Relaxed crystal structures

Ni2Ge2Se3S (Fmm2), relaxed in r2SCAN:
{"group": "Fmm2", "cell": {"a": 7.665, "b": 8.142, "c": 10.72}, "sites": [["Ni", "8d", 0.2351, 0, 0], ["Ge", "8c", 0, 0.2422, 0.2395], ["Se", "4a", 0, 0, 0.6061], ["Se", "8b", 0.25, 0.25, 0.3918], ["S", "4a", 0, 0, 0.1092]]}

Ni6GeSe2 (P-62m), relaxed in HSE06:
{"group": "P-62m", "cell": {"a": 6.121, "c": 3.756}, "sites": [["Ni", "3f", 0.2387, 0, 0], ["Ni", "3g", 0.5946, 0, 0.5], ["Ge", "1b", 0, 0, 0.5], ["Se", "2c", "1/3", "2/3", 0]]}

Sc2GeSe (R-3m), relaxed in HSE06:
{"group": "R-3m", "cell": {"a": 3.876, "c": 19.257}, "sites": [["Ge", "3a", 0, 0, 0], ["Se", "3b", 0, 0, 0.5], ["Sc", "6c", 0, 0, 0.255]]}

Sc5ZrGe3Se3 (Cm), relaxed in HSE06:
{"group": "Cm", "cell": {"a": 6.703, "b": 11.602, "c": 6.765, "beta": 109.29}, "sites": [["Ge", "2a", 0.5, 0, 0], ["Ge", "4b", -0.0015, 0.1671, 0], ["Se", "2a", -0.0015, 0, 0.4989], ["Se", "4b", -0.0006, 0.3333, 0.5011], ["Zr", "2a", 0.2403, 0, 0.2243], ["Sc", "4b", 0.2457, 0.3332, 0.2398], ["Sc", "2a", 0.7536, 0, 0.7636], ["Sc", "4b", 0.7535, 0.3339, 0.7637]]}

Sc13NbGe7Se7 (R3), relaxed in HSE06:
{"group": "R3", "cell": {"a": 10.202, "c": 19.162}, "sites": [["Nb", "3a", 0, 0, 0.2668], ["Sc", "9b", 0.2827, 0.8541, 0.2541], ["Sc", "9b", 0.7122, 0.1404, 0.2536], ["Sc", "3a", 0, 0, 0.7449], ["Sc", "9b", 0.2869, 0.8565, 0.7451], ["Sc", "9b", 0.7138, 0.1392, 0.7468], ["Ge", "3a", 0, 0, -0.001], ["Ge", "9b", 0.287, 0.854, 0.0001], ["Ge", "9b", 0.7158, 0.1437, 0], ["Se", "3a", 0, 0, 0.5], ["Se", "9b", 0.2868, 0.8587, 0.4999], ["Se", "9b", 0.7135, 0.1468, 0.5017]]}

Y5ZrGe3Se3 (Cm), relaxed in r2SCAN:
{"group": "Cm", "cell": {"a": 7.069, "b": 12.237, "c": 7.129, "beta": 109.37}, "sites": [["Ge", "2a", 0.493, 0, 0.003], ["Ge", "4b", 0.0066, 0.1624, 0.0039], ["Se", "2a", 0.007, 0, 0.4938], ["Se", "4b", -0.0048, 0.3371, 0.4942], ["Zr", "2a", 0.2383, 0, 0.213], ["Y", "4b", 0.248, 0.3339, 0.2398], ["Y", "2a", 0.7516, 0, 0.7617], ["Y", "4b", 0.7557, 0.3313, 0.7618]]}

Y13HfGe7Se7 (R3), relaxed in HSE06:
{"group": "R3", "cell": {"a": 10.861, "c": 20.188}, "sites": [["Hf", "3a", 0, 0, 0.2633], ["Y", "9b", 0.2837, 0.8559, 0.2545], ["Y", "9b", 0.7141, 0.1418, 0.2543], ["Y", "3a", 0, 0, 0.7453], ["Y", "9b", 0.2883, 0.8588, 0.7446], ["Y", "9b", 0.7132, 0.1398, 0.7465], ["Ge", "3a", 0, 0, -0.0008], ["Ge", "9b", 0.288, 0.8512, -0.0013], ["Ge", "9b", 0.716, 0.1435, 0.0001], ["Se", "3a", 0, 0, 0.5002], ["Se", "9b", 0.2854, 0.8581, 0.4999], ["Se", "9b", 0.7118, 0.1496, 0.5027]]}

Y2GeSe (R-3m), relaxed in HSE06:
{"group": "R-3m", "cell": {"a": 4.126, "c": 20.352}, "sites": [["Ge", "3a", 0, 0, 0], ["Se", "3b", 0, 0, 0.5], ["Y", "6c", 0, 0, 0.2549]]}

Y11HfGe6Se6 (C2), relaxed in HSE06:
{"group": "C2", "cell": {"a": 8.166, "b": 11.638, "c": 12.929, "beta": 108.58}, "sites": [["Hf", "2a", 0, 0.2351, 0], ["Y", "4c", 0.6639, 0.2454, 0.3306], ["Y", "2a", 0, 0.7555, 0], ["Y", "4c", 0.1651, 0.2543, 0.3331], ["Y", "4c", 0.3351, 0.0041, 0.1666], ["Y", "2b", 0, 0.005, 0.5], ["Y", "4c", 0.8296, 0.9951, 0.1659], ["Y", "2b", 0, 0.4954, 0.5], ["Ge", "2a", 0, 0.0055, 0], ["Ge", "4c", 0.666, 0.0003, 0.3325], ["Ge", "4c", 0.3213, 0.2492, 0.1598], ["Ge", "2b", 0, 0.2502, 0.5], ["Se", "2a", 0, 0.4924, 0], ["Se", "4c", 0.1654, -0.0005, 0.332], ["Se", "4c", 0.8375, 0.2493, 0.1602], ["Se", "2b", 0, 0.75, 0.5]]}

Y13HfGe7Se7 (C2), relaxed in HSE06:
{"group": "C2", "cell": {"a": 18.29, "b": 11.65, "c": 12.916, "beta": 98.02}, "sites": [["Hf", "2a", 0, 0.2349, 0], ["Hf", "2b", 0, 0.9844, 0.5], ["Y", "4c", 0.2843, 0.2455, 0.8567], ["Y", "4c", 0.572, 0.2453, 0.7153], ["Y", "4c", 0.8597, 0.2451, 0.5743], ["Y", "2a", 0, 0.7563, 0], ["Y", "4c", 0.7864, 0.2547, 0.8584], ["Y", "4c", 0.0716, 0.2552, 0.7137], ["Y", "4c", 0.3561, 0.2541, 0.5714], ["Y", "4c", 0.2836, 0.9952, 0.3583], ["Y", "4c", 0.5704, 0.995, 0.2126], ["Y", "4c", 0.8569, 0.9955, 0.0732], ["Y", "2b", 0, 0.5061, 0.5], ["Y", "4c", 0.7862, 0.0048, 0.3567], ["Y", "4c", 0.071, 0.0038, 0.2154], ["Y", "4c", 0.3574, 0.005, 0.0714], ["Ge", "2a", 0, 0.0058, 0], ["Ge", "4c", 0.2857, 0.0002, 0.8572], ["Ge", "4c", 0.5721, 0.0003, 0.7134], ["Ge", "4c", 0.8628, -0.0011, 0.5688], ["Ge", "2b", 0, 0.7557, 0.5], ["Ge", "4c", 0.7863, 0.2499, 0.3589], ["Ge", "4c", 0.0684, 0.2483, 0.2062], ["Ge", "4c", 0.3571, 0.2507, 0.0708], ["Se", "2a", 0, 0.4915, 0], ["Se", "4c", 0.7862, -0.0001, 0.8576], ["Se", "4c", 0.069, -0.0007, 0.7069], ["Se", "4c", 0.3572, -0.0001, 0.5721], ["Se", "2b", 0, 0.242, 0.5], ["Se", "4c", 0.2846, 0.2496, 0.3567], ["Se", "4c", 0.5717, 0.2503, 0.2139], ["Se", "4c", 0.8624, 0.2493, 0.0697]]}

Y13HfGe7Se7 (P-1), relaxed in HSE06:
{"group": "P-1", "cell": {"a": 10.848, "b": 11.654, "c": 12.914, "alpha": 89.96, "beta": 96.88, "gamma": 57.49}, "sites": [["Hf", "2i", 0.9268, 0.1468, 0.8906], ["Y", "2i", 0.497, 0.871, 0.7497], ["Y", "2i", 0.071, 0.5843, 0.6074], ["Y", "2i", 0.6447, 0.2976, 0.4671], ["Y", "2i", 0.213, 0.0154, 0.3191], ["Y", "2i", 0.7876, 0.7265, 0.1781], ["Y", "2i", 0.3587, 0.4408, 0.0362], ["Y", "2i", 0.9295, 0.6664, 0.8947], ["Y", "2i", 0.4997, 0.3794, 0.7509], ["Y", "2i", 0.0722, 0.0933, 0.6075], ["Y", "2i", 0.643, 0.8083, 0.4641], ["Y", "2i", 0.2138, 0.5235, 0.3195], ["Y", "2i", 0.784, 0.2377, 0.1783], ["Y", "2i", 0.358, 0.9505, 0.0348], ["Ge", "2i", 0.9291, 0.6609, 0.3925], ["Ge", "2i", 0.5013, 0.3746, 0.251], ["Ge", "2i", 0.0665, 0.0854, 0.0994], ["Ge", "2i", 0.643, 0.8039, 0.9639], ["Ge", "2i", 0.2139, 0.5189, 0.8226], ["Ge", "2i", 0.7914, 0.2276, 0.6876], ["Ge", "2i", 0.3557, 0.9467, 0.534], ["Se", "2i", 0.9287, 0.161, 0.3926], ["Se", "2i", 0.5002, 0.8757, 0.2492], ["Se", "2i", 0.0725, 0.5982, 0.1062], ["Se", "2i", 0.6526, 0.2979, 0.962], ["Se", "2i", 0.2035, 0.0223, 0.8243], ["Se", "2i", 0.785, 0.7327, 0.6803], ["Se", "2i", 0.3573, 0.4469, 0.5352]]}
